Relaxed structures: amorphous Ge27As5Te68

A learned potential made each cell by melting and quenching, and DFT then relaxed it at 0 K.

A cell of the glass, with its volume free (As4Ge27Te67), relaxed in r2SCAN+rVV10:
98
Lattice="15.0132 0 0 0 15.0132 0 0 0 15.0132" pbc="T T T"
Ge 10.97 14.959 0.015
Te 6.525 3.13 0.091
Ge 0.612 7.459 0.199
Ge 14.148 10.82 0.208
Te 2.234 3.29 0.376
Te 6.945 13.939 0.437
Te 10.145 2.468 0.457
As 1.578 11.103 0.522
Te 4.846 6.776 0.611
Te 13.459 14.803 0.733
Ge 12.797 3.422 0.754
Te 8.65 8.351 0.96
Ge 6.095 9.039 0.976
Te 9.574 13.099 1.249
Te 12.36 5.79 1.935
Te 1.904 8.93 1.913
Te 0.086 5.56 1.98
Te 8.474 5.806 2.201
Ge 5.869 4.822 2.313
Te 12.693 11.006 2.339
Te 1.513 12.878 2.421
Te 13.654 1.888 2.813
Te 5.242 10.483 2.912
As 6.986 1.005 3.04
Te 4.409 0.505 3.249
Te 10.63 0.04 3.871
Ge 14.699 11.666 3.855
Te 6.464 8.636 4.604
Te 6.959 3.08 4.731
Te 10.742 4.145 4.733
Te 4.625 6.568 4.681
Ge 8.202 14.666 4.725
Te 10.159 8.493 5.006
Te 0.361 9.366 4.968
Te 0.98 0.333 5.102
Te 7.544 12.218 5.136
Ge 13.403 3.551 5.151
Ge 4.549 2.056 5.347
Te 13.901 13.554 5.449
Te 2.552 3.694 5.565
Ge 10.665 1.788 5.807
Te 3.337 11.82 5.986
Te 11.496 10.676 6.088
Te 14.283 5.775 6.48
Te 8.506 6.921 6.78
Te 3.234 7.748 6.833
Ge 2.542 14.147 6.839
Ge 11.172 6.153 6.872
Ge 9.343 11.881 6.967
Te 8.406 0.994 7.072
Te 12.873 1.773 7.165
Te 4.758 0.501 7.485
Te 14.352 9.52 7.584
Te 6.544 4.639 7.976
Ge 3.088 3.448 8.252
Te 10.09 14.029 8.295
Te 4.76 11.786 8.356
Ge 4.091 5.898 8.537
Te 8.066 10.276 8.519
Te 0.909 13.499 8.827
Te 11.134 4.108 8.977
Ge 13.777 5.159 9.043
Te 1.55 9.071 9.243
Te 0.564 3.078 9.27
Te 11.985 7.936 9.315
Ge 2.453 11.531 9.544
Ge 10.103 9.585 9.953
As 9.76 6.03 10.276
Te 4.978 7.662 10.277
Te 11.255 11.884 10.338
Ge 7.652 4.611 10.412
As 2.65 0.454 10.782
Te 13.815 11.144 11.012
Ge 2.153 4.53 11.065
Te 0.054 6.481 11.322
Te 6.346 13.153 11.3
Te 8.166 2.179 11.42
Te 4.306 2.364 11.591
Te 12.293 1.752 12.046
Te 5.737 5.613 11.97
Te 8.706 8.839 12.047
Te 2.505 11.552 12.118
Ge 3.918 13.766 12.111
Te 10.527 14.657 12.471
Te 0.765 0.591 12.616
Ge 10.188 3.086 12.803
Te 10.241 5.688 12.875
Ge 1.115 3.216 12.997
Te 13.823 4.513 13.233
Te 2.213 7.066 13.197
Te 13.618 12.646 13.445
Ge 6.893 12.019 13.62
Te 5.187 10.059 13.787
Te 9.321 10.954 13.804
Te 13.541 8.552 14.133
Ge 4.252 2.134 14.229
Ge 7.317 5.934 14.452
Te 3.982 14.486 14.659

A cell of the glass, with its volume free (As6Ge27Te69), relaxed in r2SCAN+rVV10:
102
Lattice="15.1255 0 0 0 15.1255 0 0 0 15.1255" pbc="T T T"
Ge 13.537 3.9 0.146
Te 12.852 9.639 0.052
Te 11.967 5.977 0.266
Ge 4.298 14.843 0.478
Ge 14.713 7.556 0.65
Te 2.96 12.576 0.555
Te 0.837 4.617 0.719
Te 6.756 7.438 0.687
Te 10.355 12.566 0.65
As 7.094 3.164 0.928
Te 8.357 0.91 1.306
Te 1.979 8.951 1.395
Te 14.295 11.516 1.476
Ge 4.738 2.792 1.644
Te 12.765 1.912 1.748
As 0.317 1.631 1.988
Ge 12.446 13.509 2.136
Te 10.189 8.677 2.45
Te 3.928 4.97 2.871
Ge 5.088 7.478 2.861
Te 0.633 14.239 2.898
Te 4.576 0.445 2.986
Te 10.661 3.915 3.015
Te 8.063 5.287 3.048
Ge 12.673 7.916 3.141
Te 4.455 11.087 3.21
Ge 14.744 4.989 3.513
Te 6.484 12.942 3.578
Ge 9.067 1.904 3.652
Ge 13.607 10.247 3.759
Te 0.914 2.705 4.281
Te 1.293 6.954 4.436
Te 8.487 11.142 4.731
Te 12.232 12.319 4.698
Te 9.793 14.815 4.737
Te 7.039 3.087 4.845
Te 7.032 7.149 4.946
Ge 9.34 8.579 4.945
Te 0.707 10.263 5.112
Ge 14.424 13.865 5.072
Te 11.938 7.194 5.679
Te 4.597 9.72 5.681
Te 13.134 4.671 5.863
Te 13.906 0.929 6.323
Te 3.566 3.854 6.269
As 0.905 12.548 6.341
Te 6.465 0.906 6.918
Ge 1.459 6.854 7.049
Ge 9.032 0.205 7.194
Ge 7.586 11.462 7.207
Te 4.976 11.869 7.327
Te 2.543 0.053 7.484
Ge 14.792 5.323 7.812
Te 3.854 6.136 7.774
Ge 14.407 12.442 8.194
Te 10.329 2.048 8.291
Ge 2.661 2.521 8.324
Te 7.59 4.819 8.326
Te 12.66 10.514 8.28
Te 12.76 14.516 8.364
Te 1.504 9.028 8.512
Te 7.299 9.246 8.549
Te 9.841 8.055 8.631
Te 9.106 13.074 8.551
Ge 6.654 2.492 9.112
Te 0.37 3.313 9.335
Te 13.156 6.489 9.462
Ge 14.235 8.864 9.572
Ge 2.506 14.253 9.918
Te 5.108 13.903 10.248
Te 4.343 2.935 10.329
Te 0.908 12.168 10.295
Te 6.673 6.192 10.547
Te 8.051 1.267 10.896
Te 4.367 9.413 10.934
Ge 9.167 7.037 10.966
Te 10.499 4.838 11.434
Te 12.403 1.709 11.526
Ge 14.303 14.414 11.533
Te 1.489 0.785 11.633
Te 11.837 12.302 11.598
Te 9.335 11.085 11.708
Te 2.122 6.265 11.884
Te 13.895 9.487 12.128
As 6.315 10.395 12.349
Ge 5.732 1.129 12.388
As 2.389 9.964 12.528
Ge 5.165 12.592 12.54
Te 14.388 3.136 12.954
Te 14.778 6.931 13.015
Te 9.575 8.651 13.019
As 2.746 12.387 13.069
Te 10.68 0.907 13.52
Te 6.745 3.538 13.542
Te 4.147 6.365 13.809
Ge 11.737 13.644 13.865
Te 9.682 4.748 14.034
Te 6.547 14.121 14.213
Te 14.292 14.056 14.211
Ge 3.414 8.798 14.412
Te 3.181 1.971 14.754
Te 5.771 9.989 14.986

A cell of the glass, with its volume free (As4Ge27Te67), relaxed in r2SCAN+rVV10:
98
Lattice="14.8848 0 0 0 14.8848 0 0 0 14.8848" pbc="T T T"
Te 6.618 3.728 0.123
Te 10.846 1.416 0.359
Ge 13.827 11.148 0.414
Te 9.016 9.067 0.522
Te 7.588 14.031 0.556
Ge 3.804 5.416 0.712
Ge 5.621 12.196 0.702
Te 3.324 13.481 0.759
Te 1.356 6.666 1.191
Ge 2.552 9.141 1.155
Ge 9.973 6.913 1.567
As 4.573 0.629 1.785
Te 13.798 3.459 1.791
Te 5.115 8.299 1.797
Ge 11.82 14.379 1.825
Ge 11.125 3.537 1.894
Ge 2.461 1.969 2.366
Te 14.236 0.292 2.652
Te 12.3 7.278 2.707
Te 14.028 10.616 2.932
Te 5.814 10.766 2.919
Te 7.756 2.058 2.985
Te 3.955 3.988 3.308
Te 8.208 6.023 3.306
Te 10.141 13.238 3.53
Ge 2.016 5.972 3.773
Ge 14.732 12.916 3.914
Ge 9.674 3.716 4.066
Te 14.773 4.299 4.246
Te 9.967 9.795 4.215
Ge 8.552 0.177 4.61
Te 2.381 12.986 4.734
Te 2.571 0.974 5.051
Te 1.48 9.583 5.079
Te 6.39 13.614 5.062
Te 11.855 5.941 5.188
Te 11.767 1.503 5.302
Ge 9.59 7.308 5.25
Ge 12.102 10.114 5.873
Ge 14.063 8.363 6.076
Te 13.15 12.792 6.053
Ge 5.006 0.694 6.199
Te 6.371 2.982 6.339
Te 5.128 8.011 6.476
Te 8.251 10.854 6.575
As 9.577 1.107 6.716
Ge 2.566 8.248 7.043
Te 3.36 4.308 7.079
Te 1.082 6.024 7.207
Te 8.197 6.348 7.319
Te 13.657 1.78 7.448
Te 10.29 4.562 7.663
Ge 14.845 11.853 7.896
Te 2.413 12.847 7.859
Te 10.308 13.761 7.949
Te 10.526 9.859 7.971
Te 14.157 9.385 8.588
Te 6.428 11.596 8.748
Te 4.534 0.427 8.787
Ge 5.284 9.256 8.781
Ge 6.323 2.358 8.897
Ge 12.256 0.236 9.059
As 3.998 5.753 9.152
Te 2.767 9.146 9.54
Te 8.625 1.642 9.893
Te 0.854 1.914 9.871
Te 13.656 13.068 9.993
Te 6.145 4.637 10.143
Te 11.306 4.634 10.251
Te 7.354 8.944 10.388
Te 12.081 7.267 10.467
Te 2.551 12.418 10.687
Te 0.103 6.237 11.01
Ge 0.916 14.401 11.062
Te 2.664 4.865 11.303
Te 11.74 1.245 11.414
Te 8.576 13.539 11.539
Te 10.158 10.306 11.633
Ge 14.154 2.166 11.975
Te 8.18 6.745 12.05
Te 12.961 10.538 12.204
Te 4.745 0.611 12.432
Te 8.136 2.746 12.573
Te 4.377 6.773 12.853
Ge 10.465 7.91 12.915
Ge 7.241 0.304 13.037
Te 13.904 4.605 12.953
Te 2.742 9.008 13.281
Te 6.144 10.746 13.365
Te 0.297 0.218 13.484
As 8.692 11.864 13.594
Te 0.91 11.729 13.742
Ge 6.697 8.105 14.188
Te 13.166 8.779 14.374
Te 2.428 3.346 14.519
Ge 4.672 2.028 14.64
Te 10.375 5.079 14.709
Te 11.859 12.753 14.671

A cell of the glass, with its volume free (As6Ge27Te69), relaxed in r2SCAN+rVV10:
102
Lattice="15.1333 0 0 0 15.1333 0 0 0 15.1333" pbc="T T T"
Te 4.224 2.308 0.082
Te 8.535 1.325 0.214
Te 6.318 5.516 0.215
Te 12.26 14.122 0.169
Ge 5.97 0.458 0.395
As 1.067 8.184 0.561
As 12.081 2.828 0.674
Te 3.705 8.318 0.868
Te 14.395 11.381 1.184
Ge 8.655 6.005 1.253
Te 1.931 14.411 1.43
Ge 3.477 10.907 1.554
Te 6.005 11.683 1.59
Te 0.64 4.274 1.841
Te 8.584 8.572 1.777
Te 12.342 6.943 1.882
Ge 12.259 0.849 2.119
Ge 11.999 4.48 2.538
Te 9.395 12.45 2.495
Ge 8.622 14.963 2.513
Te 9.338 4.151 2.947
Te 6.042 0.119 2.958
Te 12.49 10.464 3.028
Ge 0.592 12.768 3.001
Ge 11.835 13.03 3.528
Te 14.413 1.054 3.612
Te 4.252 4.547 3.668
Te 2.032 6.193 3.817
Te 2.336 10.981 3.875
Te 10.383 0.989 4.046
Te 6.099 11.214 4.367
Te 2.991 2.189 4.499
Te 13.602 7.169 4.464
Te 6.817 6.796 4.82
Ge 8.775 10.575 4.783
Te 13.205 4.426 4.859
Ge 14.412 13.827 4.884
Te 7.164 2.48 5.305
Te 5.649 13.619 5.764
Te 1.793 14.249 5.868
Ge 13.211 10.826 6.176
Te 11.448 12.922 6.221
Ge 4.749 2.226 6.445
Ge 7.146 4.805 6.516
As 8.966 12.199 6.722
Te 11.406 8.868 6.848
Te 7.435 8.619 6.873
Te 4.75 9.789 7.066
Te 2.668 6.547 7.371
Te 11.932 1.652 7.498
Te 0.423 8.302 7.577
Te 0.936 2.746 7.705
Te 9.429 5.299 7.695
Ge 1.398 10.941 7.913
Te 5.002 4.353 7.973
Ge 4.523 12.465 7.989
As 1.541 0.229 8.241
Te 13.094 5.341 8.401
Te 4.197 0.495 8.465
Te 7.956 1.146 8.534
Te 9.691 10.411 8.495
Ge 9.93 2.891 8.651
Te 14.023 11.611 8.754
Ge 13.792 2.899 8.917
Ge 13.987 14.289 9.404
Ge 4.289 9.399 9.643
Te 6.618 12.474 9.703
Ge 14.924 6.753 9.809
Te 3.46 6.987 10.013
Te 11.183 14.001 10.056
Te 2.555 11.215 10.395
Te 13.034 8.611 10.543
Te 6.639 9.857 10.757
Te 10.178 7.479 10.951
As 7.697 0.5 11.059
Te 10.629 3.26 11.16
Te 7.322 6.637 11.316
Te 13.803 2.155 11.45
Ge 10.1 0.733 11.62
Te 2.763 3.592 11.572
Te 15.125 13.376 11.629
Te 1.103 0.791 11.983
Te 4.113 14.718 11.966
Te 7.072 2.781 12.186
Te 11.553 12.062 12.172
Ge 4.611 2.045 12.658
Ge 13.848 8.185 12.941
Te 1.082 9.193 13.245
Te 8.981 12.634 13.167
Te 14.095 5.594 13.275
Te 4.76 9.259 13.385
Te 3.195 5.536 13.48
Ge 10.243 8.017 13.511
Ge 6.712 7.491 13.676
Ge 10.134 14.87 13.917
Te 5.755 13.493 13.981
As 8.308 9.195 14.426
Te 12.134 9.574 14.37
Te 10.501 5.651 14.557
Ge 0.981 5.813 14.923
Te 2.119 12.234 14.862
Te 14.526 2.431 15.04

A cell of the glass, with its volume free (As4Ge27Te67), relaxed in r2SCAN+rVV10:
98
Lattice="14.9622 0 0 0 14.9622 0 0 0 14.9622" pbc="T T T"
Te 8.849 0.384 0.068
Te 9.584 4.43 0.091
Te 7.727 10.984 0.318
Te 3.586 10.751 0.617
Ge 7.742 2.719 0.915
Te 5.197 14.472 0.919
Te 8.379 6.805 1.241
Te 1.805 1.967 1.342
Te 1.561 4.782 1.482
Ge 4.603 1.932 2.015
Te 3.515 8.433 2.136
Ge 13.993 13.528 2.378
Ge 10.236 0.125 2.468
Te 11.578 2.355 2.58
Te 0.497 11.362 2.561
Te 12.451 6.223 2.743
Te 11.485 12.779 2.689
Ge 6.572 9.075 3.01
Ge 9.933 6.824 3.328
Te 7.317 2.296 3.54
Te 5.598 11.623 3.609
Te 5.429 5.177 3.738
Ge 2.789 5.032 3.787
Ge 1.715 1.263 3.903
Te 9.355 9.391 3.932
Te 13.683 9.81 3.966
Te 8.27 14.69 4.061
Te 14.477 0.044 4.516
Ge 3.396 9.515 4.595
Te 3.901 14.916 4.627
Ge 11.029 3.437 4.885
Te 1.799 7.15 5.003
Te 13.145 5.003 5.094
Te 9.158 5.257 5.236
Te 1.764 3.325 5.517
Te 5.772 8.368 5.603
Ge 6.141 10.97 6.053
Te 5.63 4.18 6.323
Ge 13.282 10.827 6.321
Ge 2.256 13.197 6.252
Te 12.019 13.089 6.382
Ge 9.45 9.451 6.561
Te 10.549 1.648 6.717
Ge 4.028 1.789 6.822
Te 8.424 11.826 7.018
Te 11.915 8.749 7.104
Ge 2.716 5.854 7.376
Te 6.393 0.155 7.554
Te 4.186 11.719 7.613
Te 0.453 10.822 7.852
Te 14.606 1.683 8.036
Te 8.055 7.815 8.1
Ge 12.233 2.889 8.315
Te 0.151 5.888 8.348
Te 3.623 8.064 8.624
Te 2.312 14.717 8.56
Te 11.491 5.383 8.864
Te 7.545 4.119 9.1
Te 11.975 13.14 9.183
Te 3.408 3.536 9.316
Ge 4.815 13.831 9.412
Ge 7.276 1.607 9.544
Ge 0.76 3.619 9.461
Ge 14.07 11.74 9.913
Te 10.037 8.17 10.048
Ge 1.364 8.031 10.178
Te 9.42 0.285 10.294
Te 11.727 1.925 10.727
Ge 10.75 4.442 11.182
Te 5.174 7.241 11.223
Te 13.165 9.679 11.219
As 9.772 11.473 11.499
Te 0.491 13.334 11.522
Te 5.782 0.95 11.601
Te 5.361 11.107 11.666
Te 8.208 4.295 11.813
Te 7.567 12.883 11.849
As 4.169 2.991 11.918
Te 14.795 3.613 11.89
Te 2.692 6.143 11.885
Ge 14.135 6.364 11.854
Te 2.245 10.061 11.997
Te 8.346 7.878 12.324
Te 11.312 13.182 12.802
Te 2.222 1.466 12.878
Te 11.803 5.87 13.06
Ge 12.88 11.14 13.365
Ge 9.365 10.022 13.486
Te 3.589 14.077 13.633
As 2.36 8.081 13.714
As 0.184 12.103 13.87
Te 10.915 1.849 13.981
Te 5.712 7.375 14.107
Ge 5.615 10.042 14.061
Te 14.863 7.39 14.304
Te 5.471 3.479 14.885
Te 11.532 9.483 14.892
Te 14.248 14.41 14.876

A cell of the glass, with its volume free (As6Ge27Te69), relaxed in r2SCAN+rVV10:
102
Lattice="14.9955 0 0 0 14.9955 0 0 0 14.9955" pbc="T T T"
Te 13.055 2.907 0.089
Te 0.867 0.514 0.483
Te 12.477 9.052 0.473
Te 3.018 7.267 0.802
Ge 7.112 4.681 0.863
Te 3.963 3.263 1.032
Te 7.361 1.832 1.066
Te 3.75 12.058 1.131
As 10.792 2.099 1.194
Te 9.723 5.205 1.231
Te 6.404 9.292 1.708
Ge 7.526 11.653 1.726
Te 11.271 14.497 1.727
Ge 1.688 13.536 1.954
Te 14.507 5.769 2.1
Te 1.55 2.544 2.244
Te 1.276 9.683 2.261
Te 10.065 11.104 2.458
Te 14.622 12.071 2.83
Ge 4.063 6.504 3.097
Te 6.536 5.611 3.335
Ge 8.871 8.791 3.327
Ge 8.808 2.024 3.367
Ge 14.362 8.082 3.396
Te 6.669 13.151 3.607
Te 9.737 4.444 4.034
Ge 12.413 9.929 3.996
Te 3.069 14.457 3.99
Te 14.158 1.407 4.221
Te 4.722 8.882 4.212
Te 10.368 0.019 4.439
Te 2.52 4.965 4.548
Te 11.124 7.724 4.679
Te 6.571 1.735 4.872
Ge 8.986 12.388 4.949
Ge 1.837 12.118 5.181
Te 13.728 3.822 5.564
Te 0.783 7.259 5.583
Te 7.859 9.867 5.612
Ge 1.49 1.027 5.685
Ge 13.037 14.04 5.712
Ge 7.141 4.158 6.041
Te 11.623 11.509 6.254
Te 11.245 3.013 6.419
Ge 8.428 0.706 6.558
Te 3.664 7.698 6.824
Te 0.132 9.973 6.752
Te 4.107 11.831 6.833
As 10.087 9.173 7.01
Te 0.554 13.754 6.982
Te 4.658 4.264 7.222
Te 7.776 13.328 7.36
Te 8.987 6.612 7.677
Ge 2.538 9.907 7.681
Te 11.886 0.353 7.866
Te 11.652 5.775 7.946
Te 4.11 0.581 8.362
Te 8.353 2.639 8.357
Te 5.924 8.551 8.377
Te 0.449 1.855 8.814
Ge 10.397 12.761 8.773
Te 12.434 8.328 8.968
Ge 3.137 13.157 9.107
Te 8.978 10.399 9.336
Te 1.803 5.584 9.392
Te 6.066 4.136 9.641
Ge 13.881 14.57 9.662
Te 13.628 3.613 9.975
Ge 6.286 0.164 10.067
Te 2.312 9.809 10.288
Te 12.607 11.832 10.45
Ge 10.545 1.642 10.634
Ge 2.851 1.819 10.574
Ge 4.535 8.44 10.563
Te 5.394 12.587 10.72
Te 9.069 6.682 10.76
As 10.599 8.834 10.791
Te 9.26 14.235 11.037
Te 3.949 5.862 11.061
Ge 0.111 5.334 11.51
Te 1.669 14.537 11.56
Te 13.007 1.067 11.873
Te 5.358 1.591 12.278
Ge 10.999 12.672 12.305
Te 9.326 3.142 12.579
Te 5.863 9.352 12.582
Ge 3.663 13.193 12.608
Te 1.268 3.563 13.211
Te 0.456 7.834 13.156
Te 9.587 10.794 13.424
Te 12.212 5.015 13.5
Te 9.037 7.006 13.676
Te 6.291 6.811 13.799
As 2.916 11.125 13.771
Te 0.439 12.06 13.793
Te 12.557 14.054 13.868
As 3.251 4.948 14.213
Te 7.503 12.515 14.217
As 9.336 1.242 14.342
Te 4.857 14.714 14.339
Ge 13.672 6.764 14.852
Ge 14.94 9.746 14.903
